Relaxed structures: CuSn with Co on 3 of 10 Cu sites and In on 1 of 10 Sn sites

The cell and atoms relaxed within their starting symmetry. The learned potential PET-MAD chose the sites of any additives.

The crystal (Co3Cu7InSn9), relaxed in r2SCAN:
20
Lattice="6.4689 -0.003 0.0363 -0.0033 7.0686 0.0033 -0.0151 -3.5306 7.9041" pbc="T T T"
Cu 6.446 0.016 0.044
Sn 0.978 4.698 0.765
Sn 4.135 5.881 0.898
Cu 1.871 0.023 1.602
Cu 5.183 3.546 1.583
Sn 2.956 2.335 2.341
Sn 6.048 1.171 2.432
Co 3.866 0.052 3.16
Cu 0.641 3.536 3.178
Sn 1.717 -1.14 4.004
In 4.802 4.782 3.957
Cu 5.882 -0.02 4.772
Cu 2.573 3.488 4.765
Sn 3.56 1.09 5.512
Sn 0.332 2.302 5.571
Co 1.341 -0.011 6.386
Cu 4.524 3.484 6.351
Sn 2.281 -2.317 7.12
Sn 5.451 -1.136 7.126
Co 3.153 0.034 7.887
